Relaxed structures from a DFT study of these cases:
- an O vacancy with 2 N in place of 2 O beside it near the interface of amorphous HfO2 on amorphous InGa3Zn2O8
- an O vacancy near the interface of amorphous HfO2 on amorphous InGa3Zn2O8

They can include metastable forms and reference structures, such as a clean host or a free molecule. Learned potentials proposed many of the starting structures, and made any amorphous part.

A periodic cell (Ga30Hf40In10N2O157Zn20, charge +1, net moment 1 μB), relaxed in r2SCAN:
259
Lattice="11 0 0 0 11 0 0 0 25.96" pbc="T T T"
Ga 0.896 4.812 0.229
O 0.658 1.309 0.371
Ga 1.855 9.318 0.561
O 4.566 5.701 0.733
O 4.325 10.974 0.664
O 0.62 7.979 0.794
O 3.508 8.435 0.913
Zn 4.802 1.873 1.006
O 10.296 5.795 0.972
In 9.751 2.432 1.092
O 7.699 9.958 1.326
Zn 7.298 0.85 1.717
O 1.872 5.494 1.7
O 7.22 5.854 1.71
Zn 7.122 7.958 1.8
In 9.798 9.832 1.829
O 1.052 10.341 1.922
Ga 1.425 1.289 2.119
Zn 5.76 4.564 2.115
Ga 4.536 9.767 2.103
O 3.183 2.018 2.176
O 6.254 2.61 2.151
Ga 0.54 6.762 2.285
O 9.091 7.791 2.308
O 0.616 3.039 2.364
O 9.349 0.865 2.473
Ga 8.927 5.587 2.538
In 3.496 6.768 2.468
O 8.915 3.706 2.563
Zn 2.68 3.83 2.716
O 5.269 8.076 2.856
O 5.786 0.057 2.998
O 1.728 7.858 3.169
O 4.277 4.916 3.386
O 3.357 10.157 3.469
O 10.613 5.793 3.574
Zn 4.069 0.997 3.711
Zn 7.587 2.84 3.652
Ga 1.509 9.67 3.723
Ga 0.203 4.066 3.88
O 1.184 0.768 4.04
O 10.325 9.66 3.98
O 8.185 6.077 4.271
In 10.097 0.812 4.508
In 9.095 7.963 4.475
Ga 6.769 10.669 4.486
O 1.933 4.28 4.564
Ga 5.48 7.909 4.71
O 7.136 8.904 4.687
O 8.029 1.013 4.935
O 3.496 6.93 4.872
O 10.27 2.977 5.029
O 6.616 3.586 5.091
Ga 3.491 5.081 5.165
O 3.697 1.979 5.256
Ga 7.225 5.219 5.537
O 1.637 9.379 5.59
O 5.903 6.462 5.718
O 5.892 0.264 5.991
In 1.91 1.257 5.996
Ga 2.789 8.087 6.095
Zn 5.077 2.911 6.151
O 4.601 8.744 6.335
O 9.758 7.934 6.441
O 10.82 0.352 6.552
Zn 0.032 9.35 6.694
Ga 7.459 1.152 6.779
Ga 10.46 3.435 6.799
O 4.09 4.539 6.835
Ga 4.761 10.424 7.142
O 1.07 2.672 7.294
O 10.525 5.183 7.29
O 7.922 5.256 7.268
O 3.047 0.067 7.401
Zn 5.701 7.293 7.402
O 9.085 2.357 7.547
O 6.3 2.359 7.579
Ga 9.101 6.679 7.614
O 2.05 7.517 7.68
O 8.318 10.795 7.789
Ga 9.928 0.68 8.2
Zn 0.93 5.98 8.197
O 7.412 7.722 8.253
In 7.676 3.652 8.648
Ga 4.224 4.712 8.744
O 0.395 9.88 8.682
O 5.78 10.485 8.659
O 4.572 6.727 8.858
Ga 7.443 9.492 8.896
Ga 2.205 10.392 8.9
Zn 1.855 2.657 8.969
Zn 5.439 1.603 9.227
O 3.794 2.928 9.217
O 10.189 6.992 9.179
Ga 2.889 7.469 9.398
O 2.419 5.513 9.48
O 5.997 4.672 9.588
O 3.486 9.256 9.582
O 1.969 0.836 9.981
O 9.915 1.087 10.028
Ga 10.721 8.72 10.024
O 7.168 2.094 10.08
In 6.303 6.691 10.194
O 8.933 9.384 10.17
O 8.829 4.25 10.37
O 1.395 7.863 10.55
O 6.39 8.886 10.531
O 1.096 3.234 10.651
Ga 9.542 5.953 10.652
Ga 4.85 9.973 10.723
O 4.821 0.797 10.867
Ga 8.319 1.028 11.039
Zn 0.507 0.389 11.098
Ga 1.814 4.945 11.207
O 8.116 6.904 11.204
In 3.264 2.044 11.32
Zn 7.163 3.562 11.514
N -0.001 5.389 11.645
Ga 7.929 8.82 11.709
In 10.297 3.101 11.791
O 3.36 4.078 11.801
O 0.098 9.592 11.832
O 5.052 6.738 11.87
O 7.656 10.751 12.192
O 8.402 2.302 12.457
Ga 1.215 8.063 12.453
O 4.468 9.508 12.461
Ga 4.589 5.155 12.557
O 10.792 1.167 12.691
O 2.267 6.433 12.828
O 6.081 4.127 12.928
O 2.564 0.989 12.969
O 10.634 7.331 13.113
Zn 5.598 8.129 13.187
O 0.807 3.582 13.389
O 7.523 8.267 13.424
Zn 10.191 10.367 13.388
Zn 3.324 10.319 13.69
Hf 0.254 5.506 13.81
Hf 7.136 0.683 14.061
O 2.013 8.698 14.132
Hf 1.157 1.779 14.187
O 5.382 1.862 14.446
O 4.209 5.251 14.432
Zn 8.486 6.92 14.369
N 9.433 5.272 14.581
Hf 3.134 6.992 14.72
O 8.748 10.579 14.668
Hf 5.549 3.849 14.959
O 4.894 7.964 14.992
O 0.397 10.918 15.105
O 5.999 10.576 15.323
O 7.976 2 15.359
O 10.53 2.321 15.385
O 1.539 5.814 15.361
O 2.512 2.3 15.603
O 3.169 10.602 15.627
Hf 9.06 3.783 15.837
O 7.029 4.759 15.825
Hf 9.61 0.733 16.085
Hf 4.504 1.054 16.152
Hf 1.456 9.535 16.233
O 7.845 7.583 16.276
Hf 6.153 8.815 16.467
O 4.779 3.23 16.703
O 2.653 7.692 16.669
O 10.912 7.914 16.652
O 0.176 4.146 17
Hf 1.959 3.059 17.349
Hf 0.952 6.254 17.254
O 10.27 10.323 17.465
O 5.908 1.08 17.62
O 8.706 4.473 17.643
O 5.431 7.147 17.556
Hf 7.032 5.779 17.662
Hf 9.185 8.436 17.735
O 7.596 9.744 17.756
O 9.348 1.812 17.851
O 3.392 1.688 18.029
O 5.012 9.612 18.043
O 2.107 10.029 17.993
O 2.385 4.899 18.128
O 0.831 1.886 18.536
Hf 3.726 8.025 18.488
Hf 5.282 2.751 18.745
O 8.294 6.894 18.78
Hf 10.178 3.619 18.854
O 6.089 4.605 18.901
O 10.844 5.727 18.939
O 1.7 7.46 19.03
Hf 10.114 0.441 19.195
Hf 6.466 10.89 19.232
Hf 2.745 0.366 19.449
O 10.209 8.412 19.523
O 6.958 2.024 19.765
O 3.89 6.462 19.817
O 4.696 0.874 20.052
Hf 1.822 5.605 20.061
O 3.293 9.395 20.144
O 8.435 10.733 20.088
O 8.904 4.468 20.194
O 0.782 10.819 20.225
O 0.795 3.867 20.337
O 4.323 3.436 20.444
O 9.853 2.068 20.471
Hf 9.514 6.43 20.462
Hf 0.959 8.772 20.564
O 6.202 9.7 20.959
O 2.414 1.624 21.121
Hf 7.717 3.161 21.244
Hf 4.734 5.288 21.301
O 0.453 6.77 21.314
O 8.143 7.654 21.339
Hf 0.572 2.231 21.542
O 6.697 4.872 21.803
Hf 8.167 9.591 21.818
O 2.677 5.527 21.866
Hf 4.424 9.004 21.911
O 10.346 9.431 21.95
Hf 4.279 1.979 22.012
O 5.353 7.143 22.084
O 2.322 8.411 22.182
O 9.17 5.63 22.433
O 6.288 2.107 22.486
O 4.253 10.93 22.529
O 4.31 3.942 22.941
Hf 7.293 6.628 22.934
O 8.739 2.775 22.957
O 0.496 3.435 23.123
O 0.487 0.893 23.228
Hf 1.663 6.758 23.159
O 7.281 8.652 23.501
O 8.73 10.723 23.496
Hf 10.715 10.122 23.775
Hf 9.681 4.356 23.896
O 3.206 1.691 24.023
O 0.336 8.171 23.996
O 4.333 8.899 24.038
Hf 7.145 2.161 24.403
O 3.152 6.343 24.445
O 0.344 5.76 24.543
O 5.852 5.907 24.456
Hf 3.953 10.84 24.573
O 6.107 0.271 24.669
Hf 1.304 2.166 24.666
O 8.544 6.472 24.7
Hf 4.185 4.446 24.843
O 1.953 10.25 24.954
O 8.061 3.879 25.083
Hf 7.535 9.933 25.157
O 5.459 2.957 25.409
Hf 10.208 7.323 25.436
Hf 4.703 7.421 25.37
O 10.708 3.47 25.531
O 2.362 3.797 25.495
O 9.64 9.386 25.542
Zn 7.242 5.445 25.821
O 8.243 1.236 25.878
O 6.369 8.333 25.956

A periodic cell (Ga30Hf40In10N2O157Zn20, charge +2), relaxed in r2SCAN:
259
Lattice="11 0 0 0 11 0 0 0 25.96" pbc="T T T"
O 6.372 8.342 0.001
Ga 0.888 4.822 0.245
O 0.647 1.315 0.373
Ga 1.858 9.324 0.567
O 4.569 5.708 0.733
O 4.331 10.976 0.67
O 0.631 7.979 0.8
O 3.511 8.438 0.92
Zn 4.803 1.877 1.01
O 10.296 5.805 0.986
In 9.747 2.434 1.096
O 7.703 9.961 1.337
Zn 7.298 0.85 1.731
O 1.874 5.501 1.714
O 7.227 5.859 1.72
Zn 7.131 7.963 1.804
In 9.801 9.843 1.841
O 1.05 10.349 1.926
Ga 1.424 1.295 2.118
Zn 5.768 4.565 2.116
Ga 4.542 9.763 2.105
O 3.181 2.019 2.172
O 6.257 2.609 2.16
Ga 0.546 6.773 2.299
O 9.103 7.8 2.318
O 0.621 3.046 2.369
O 9.347 0.872 2.49
Ga 8.936 5.591 2.545
In 3.5 6.768 2.471
O 8.927 3.71 2.574
Zn 2.678 3.829 2.717
O 5.28 8.073 2.856
O 5.795 0.05 3.009
O 1.73 7.866 3.191
O 4.284 4.901 3.384
O 3.362 10.158 3.469
Zn 7.597 2.842 3.649
O 10.621 5.797 3.587
Zn 4.078 0.996 3.696
Ga 1.514 9.685 3.726
Ga 0.205 4.067 3.889
O 1.19 0.775 4.048
O 10.338 9.665 4
O 8.2 6.079 4.287
In 10.105 0.812 4.522
In 9.114 7.963 4.484
Ga 6.771 10.652 4.495
O 1.937 4.274 4.579
Ga 5.502 7.885 4.704
O 7.148 8.889 4.702
O 3.522 6.915 4.855
O 8.041 0.983 4.965
O 10.281 2.969 5.043
O 6.656 3.572 5.111
O 3.72 1.986 5.238
Ga 3.509 5.061 5.16
Ga 7.252 5.21 5.551
O 1.663 9.409 5.601
O 5.912 6.438 5.721
O 5.896 0.236 6.009
In 1.934 1.283 5.989
Ga 2.803 8.089 6.048
Zn 5.111 2.889 6.132
O 4.61 8.729 6.34
O 9.788 7.937 6.455
O 10.839 0.356 6.585
Zn 0.051 9.364 6.694
Ga 7.46 1.107 6.793
Ga 10.485 3.415 6.811
O 4.103 4.504 6.835
Ga 4.756 10.4 7.16
O 1.109 2.685 7.305
O 7.937 5.25 7.295
O 10.531 5.178 7.268
O 3.067 0.121 7.428
Zn 5.743 7.297 7.392
O 6.314 2.335 7.582
O 9.12 2.35 7.589
Ga 9.134 6.67 7.612
O 2.066 7.495 7.628
O 8.339 10.785 7.832
Zn 0.994 5.932 8.088
Ga 9.945 0.674 8.233
O 7.443 7.709 8.261
In 7.693 3.622 8.644
Ga 4.245 4.677 8.725
O 0.403 9.892 8.736
O 5.806 10.472 8.668
O 4.609 6.703 8.836
Ga 7.465 9.465 8.911
Ga 2.21 10.437 8.91
Zn 1.848 2.652 9.012
Zn 5.447 1.552 9.211
O 10.214 6.96 9.196
O 3.799 2.901 9.273
Ga 2.939 7.474 9.312
O 2.45 5.505 9.417
O 3.525 9.275 9.479
O 6.011 4.623 9.587
Ga 10.745 8.666 10.042
O 1.967 0.86 10.053
O 9.9 1.056 10.088
O 7.171 2.054 10.067
In 6.301 6.641 10.199
O 8.954 9.347 10.21
O 8.832 4.186 10.435
O 0.814 3.442 10.453
O 1.511 7.905 10.501
O 6.385 8.844 10.543
Ga 9.52 5.888 10.614
Ga 4.84 9.923 10.703
O 4.887 0.744 10.9
Ga 8.256 0.937 11.037
Zn 0.509 0.285 11.129
Ga 1.726 4.947 11.078
O 8.116 6.852 11.198
In 3.367 2.015 11.354
Zn 7.06 3.492 11.497
In 10.216 2.956 11.715
N 0.033 5.69 11.715
Ga 7.92 8.758 11.72
O 3.194 4.051 11.817
O 5.032 6.697 11.846
O 0.124 9.486 11.915
O 7.632 10.675 12.215
Ga 1.464 8.074 12.38
O 4.282 9.379 12.385
O 8.297 2.211 12.485
O 10.872 6.953 12.508
Ga 4.419 5.174 12.566
O 10.774 1.112 12.69
O 5.929 4.093 12.847
O 2.395 6.436 12.893
O 2.571 0.98 12.965
Zn 5.555 8.102 13.146
O 0.702 3.506 13.283
O 7.493 8.186 13.426
Zn 10.178 10.353 13.419
Zn 3.352 10.31 13.713
Hf 0.39 5.39 13.833
Hf 7.16 0.738 14.043
Hf 1.158 1.733 14.192
O 1.945 8.652 14.161
O 5.392 1.873 14.409
O 4.234 5.266 14.471
Zn 8.331 6.828 14.482
N 9.566 5.377 14.597
O 8.737 10.604 14.688
Hf 3.173 7.008 14.797
Hf 5.599 3.867 14.923
O 4.899 8.022 14.979
O 0.389 10.936 15.102
O 7.987 2.071 15.349
O 5.993 10.611 15.313
O 10.544 2.342 15.385
O 1.599 5.76 15.403
O 2.489 2.365 15.57
O 3.147 10.637 15.611
O 7.082 4.87 15.719
Hf 9.108 3.844 15.827
Hf 9.599 0.772 16.102
Hf 4.525 1.084 16.137
O 7.82 7.612 16.29
Hf 1.429 9.554 16.262
Hf 6.141 8.87 16.486
O 10.9 7.931 16.64
O 4.848 3.229 16.657
O 2.634 7.725 16.691
O 0.13 4.17 16.989
Hf 1.924 3.077 17.338
Hf 0.927 6.27 17.268
O 5.406 7.167 17.534
O 10.287 10.344 17.454
O 5.899 1.083 17.621
O 8.67 4.475 17.625
Hf 7.021 5.811 17.641
Hf 9.179 8.462 17.746
O 7.599 9.776 17.758
O 9.33 1.822 17.861
O 3.386 1.738 18.012
O 2.108 10.067 17.992
O 2.353 4.905 18.132
O 5.01 9.624 18.063
O 0.814 1.898 18.517
Hf 3.718 8.037 18.512
Hf 5.282 2.772 18.738
O 6.079 4.619 18.849
O 8.278 6.911 18.771
Hf 10.147 3.629 18.866
O 10.818 5.742 18.934
O 1.683 7.473 19.032
Hf 10.109 0.447 19.208
Hf 6.459 10.916 19.255
Hf 2.741 0.403 19.446
O 10.199 8.441 19.52
O 6.946 2.042 19.768
O 3.873 6.469 19.825
O 4.682 0.891 20.049
Hf 1.801 5.618 20.07
O 3.276 9.415 20.148
O 8.429 10.749 20.098
O 8.875 4.483 20.186
O 0.782 10.838 20.226
O 0.767 3.883 20.331
O 9.848 2.079 20.47
O 4.346 3.46 20.451
Hf 9.496 6.443 20.468
Hf 0.953 8.791 20.582
O 6.196 9.725 20.974
O 2.405 1.663 21.113
Hf 7.694 3.18 21.261
Hf 4.709 5.308 21.335
O 0.437 6.786 21.314
O 8.133 7.671 21.338
Hf 0.56 2.249 21.555
O 6.68 4.891 21.804
Hf 8.164 9.606 21.831
O 2.65 5.53 21.874
Hf 4.412 9.025 21.921
Hf 4.268 2.001 22.023
O 10.347 9.448 21.954
O 5.343 7.165 22.091
O 2.313 8.418 22.187
O 9.157 5.636 22.427
O 6.276 2.123 22.494
O 4.237 10.952 22.532
Hf 7.288 6.642 22.94
O 8.728 2.796 22.963
O 4.295 3.958 22.954
O 0.486 3.454 23.131
O 0.486 0.907 23.231
Hf 1.651 6.767 23.174
O 7.291 8.659 23.512
O 8.733 10.735 23.506
Hf 10.716 10.136 23.788
Hf 9.667 4.379 23.912
O 3.198 1.709 24.031
O 0.326 8.18 24.002
O 4.332 8.917 24.043
Hf 7.141 2.169 24.414
O 3.15 6.356 24.447
O 5.853 5.919 24.458
O 0.338 5.771 24.555
Hf 3.948 10.858 24.58
O 6.104 0.28 24.669
Hf 1.295 2.184 24.673
O 8.553 6.461 24.7
Hf 4.177 4.457 24.864
O 1.951 10.259 24.96
O 8.056 3.881 25.103
Hf 7.536 9.947 25.17
O 5.454 2.965 25.417
Hf 4.704 7.436 25.37
O 10.701 3.482 25.539
O 2.355 3.809 25.508
Hf 10.205 7.337 25.452
O 9.642 9.397 25.554
Zn 7.238 5.455 25.828
O 8.237 1.236 25.886

A periodic cell (Ga30Hf40In10N2O157Zn20), relaxed in r2SCAN:
259
Lattice="11 0 0 0 11 0 0 0 25.96" pbc="T T T"
O 6.366 8.329 -0.002
Ga 0.894 4.815 0.22
O 0.653 1.303 0.366
Ga 1.849 9.306 0.554
O 4.558 5.7 0.731
O 4.314 10.97 0.663
O 0.629 7.955 0.779
O 3.504 8.43 0.91
Zn 4.792 1.869 1.002
O 10.285 5.789 0.97
In 9.745 2.429 1.087
O 7.685 9.957 1.332
Zn 7.289 0.85 1.714
O 1.862 5.483 1.699
O 7.208 5.846 1.703
Zn 7.111 7.95 1.802
In 9.785 9.829 1.828
O 1.038 10.326 1.911
Ga 1.413 1.277 2.116
O 6.244 2.601 2.147
Zn 5.752 4.556 2.118
Ga 4.526 9.759 2.099
O 3.171 2.009 2.175
Ga 0.527 6.749 2.28
O 9.084 7.783 2.296
O 0.604 3.027 2.366
O 9.344 0.86 2.469
Ga 8.914 5.574 2.53
In 3.486 6.761 2.466
O 8.899 3.695 2.557
Zn 2.667 3.821 2.712
O 5.258 8.069 2.857
O 5.77 0.05 2.993
O 1.714 7.846 3.159
O 4.264 4.909 3.38
O 3.341 10.147 3.461
O 10.597 5.781 3.571
Zn 4.055 0.985 3.712
Zn 7.58 2.824 3.656
Ga 1.494 9.656 3.716
Ga 0.191 4.055 3.884
O 1.171 0.747 4.03
O 10.309 9.646 3.971
O 8.16 6.068 4.252
In 10.084 0.799 4.506
In 9.083 7.945 4.468
Ga 6.758 10.659 4.475
O 1.921 4.278 4.553
Ga 5.47 7.905 4.714
O 7.129 8.895 4.669
O 8.012 1.009 4.919
O 3.477 6.923 4.869
O 10.255 2.96 5.022
O 6.58 3.583 5.067
Ga 3.478 5.076 5.161
O 3.673 1.954 5.262
Ga 7.204 5.208 5.523
O 1.617 9.355 5.578
O 5.89 6.457 5.716
O 5.877 0.249 5.975
In 1.894 1.203 5.998
Ga 2.78 8.078 6.104
Zn 5.053 2.898 6.153
O 4.594 8.727 6.33
O 9.737 7.906 6.432
O 10.805 0.324 6.537
Zn 0.016 9.315 6.696
Ga 7.447 1.134 6.774
Ga 10.447 3.407 6.798
O 4.08 4.533 6.822
Ga 4.757 10.408 7.137
O 7.906 5.238 7.242
O 1.059 2.639 7.278
O 10.509 5.162 7.256
O 3.029 0.004 7.388
Zn 5.664 7.252 7.419
O 9.066 2.329 7.527
O 6.285 2.34 7.561
Ga 9.075 6.66 7.619
O 2.041 7.52 7.691
O 8.305 10.762 7.757
Ga 9.909 0.649 8.187
Zn 0.896 5.984 8.169
O 7.388 7.698 8.248
In 7.645 3.642 8.631
O 5.775 10.48 8.646
Ga 4.195 4.687 8.745
O 0.382 9.829 8.652
Zn 1.864 2.531 8.941
O 4.54 6.695 8.878
Ga 7.429 9.475 8.892
Ga 2.199 10.301 8.892
Zn 5.431 1.588 9.235
O 3.793 2.891 9.178
O 10.184 6.969 9.162
O 2.363 5.465 9.438
Ga 2.858 7.422 9.437
O 5.964 4.663 9.566
O 3.494 9.199 9.598
O 1.991 0.731 9.965
O 9.912 1.063 9.999
Ga 10.713 8.704 10.021
O 7.159 2.081 10.069
O 8.93 9.377 10.145
In 6.318 6.669 10.204
O 8.738 4.29 10.316
O 6.388 8.884 10.521
O 1.364 7.838 10.582
O 1.19 3.029 10.684
Ga 9.564 5.926 10.666
Ga 4.837 9.96 10.742
O 4.793 0.785 10.864
Ga 8.338 1.058 11.036
Zn 0.498 0.436 11.094
Ga 1.71 4.807 11.115
O 8.144 6.924 11.201
In 3.23 2.043 11.312
Zn 7.175 3.589 11.497
O 3.335 4.122 11.739
N 10.962 5.266 11.656
Ga 7.93 8.844 11.697
O 0.096 9.613 11.809
In 10.327 3.167 11.868
O 5.061 6.749 11.871
O 7.668 10.775 12.179
O 8.418 2.331 12.445
Ga 4.553 5.169 12.536
Ga 1.179 8.124 12.517
O 4.508 9.516 12.49
O 10.809 1.187 12.712
O 6.046 4.125 12.89
O 2.24 6.542 12.898
O 2.601 1.001 12.998
Zn 5.628 8.116 13.202
O 10.648 7.557 13.438
O 7.546 8.306 13.416
Zn 10.241 10.324 13.426
O 0.909 3.632 13.469
Zn 3.369 10.342 13.714
Hf 0.272 5.611 13.755
Hf 7.167 0.692 14.054
Hf 1.188 1.822 14.186
O 2.066 8.774 14.186
Zn 8.659 7.03 14.317
O 5.417 1.88 14.441
O 4.212 5.267 14.415
N 9.456 5.278 14.54
Hf 3.14 7.011 14.734
O 8.771 10.595 14.675
Hf 5.571 3.875 14.932
O 4.92 7.973 15.006
O 0.411 10.929 15.129
O 8.015 2.022 15.343
O 6.029 10.597 15.332
O 10.569 2.338 15.41
O 1.555 5.824 15.374
O 2.55 2.292 15.627
O 3.213 10.625 15.666
Hf 9.099 3.819 15.806
O 7.048 4.776 15.807
Hf 9.628 0.757 16.087
Hf 4.53 1.089 16.146
Hf 1.488 9.554 16.218
O 7.874 7.617 16.275
Hf 6.173 8.83 16.463
O 4.816 3.248 16.689
O 2.671 7.702 16.693
O 10.934 7.938 16.684
O 0.189 4.163 17.015
Hf 0.969 6.272 17.245
Hf 1.961 3.07 17.347
O 10.253 10.345 17.485
O 5.922 1.095 17.63
O 8.728 4.5 17.625
Hf 7.055 5.796 17.638
O 5.451 7.164 17.562
Hf 9.196 8.456 17.736
O 7.6 9.758 17.779
O 9.359 1.83 17.867
O 2.115 10.047 18.004
O 3.412 1.732 18.051
O 2.398 4.905 18.141
O 5.028 9.623 18.063
O 0.848 1.889 18.55
Hf 3.745 8.041 18.492
Hf 5.299 2.775 18.734
Hf 10.177 3.636 18.845
O 8.307 6.908 18.778
O 6.109 4.622 18.881
O 10.858 5.743 18.946
O 1.715 7.476 19.047
Hf 10.113 0.455 19.203
Hf 6.466 10.897 19.233
Hf 2.744 0.389 19.441
O 10.215 8.426 19.537
O 6.963 2.04 19.773
O 3.904 6.474 19.824
O 4.698 0.881 20.064
Hf 1.826 5.616 20.055
O 8.435 10.749 20.106
O 8.899 4.484 20.182
O 3.295 9.409 20.155
O 0.785 10.837 20.239
O 0.793 3.881 20.345
O 4.345 3.451 20.444
O 9.847 2.087 20.482
Hf 9.522 6.443 20.452
Hf 0.971 8.787 20.559
O 6.207 9.706 20.973
O 2.42 1.643 21.127
Hf 7.731 3.17 21.24
Hf 4.735 5.298 21.304
O 0.456 6.784 21.321
O 8.148 7.661 21.345
Hf 0.575 2.244 21.537
O 6.699 4.878 21.805
Hf 8.171 9.6 21.822
O 2.679 5.537 21.867
Hf 4.426 9.013 21.909
Hf 4.289 1.981 21.999
O 10.344 9.446 21.958
O 5.359 7.152 22.092
O 2.323 8.422 22.194
O 9.174 5.627 22.428
O 6.295 2.111 22.49
O 4.254 10.936 22.534
O 4.308 3.942 22.94
Hf 7.298 6.63 22.927
O 8.739 2.778 22.966
O 0.494 3.44 23.127
O 0.486 0.898 23.229
Hf 1.658 6.768 23.153
O 7.293 8.651 23.512
O 8.726 10.731 23.507
Hf 10.713 10.129 23.779
Hf 9.677 4.361 23.898
O 3.203 1.692 24.033
O 0.322 8.172 23.995
O 4.335 8.902 24.041
Hf 7.146 2.159 24.401
O 3.148 6.343 24.443
O 0.342 5.763 24.543
O 5.849 5.904 24.455
Hf 3.947 10.842 24.571
O 6.102 0.272 24.674
Hf 1.301 2.167 24.663
O 8.544 6.453 24.696
Hf 4.181 4.444 24.839
O 1.947 10.243 24.95
O 8.063 3.869 25.096
Hf 7.53 9.934 25.161
O 5.457 2.957 25.409
Hf 10.199 7.324 25.436
Hf 4.7 7.418 25.364
O 10.707 3.469 25.532
O 2.36 3.798 25.495
O 9.635 9.384 25.551
Zn 7.232 5.436 25.816
O 8.241 1.227 25.879
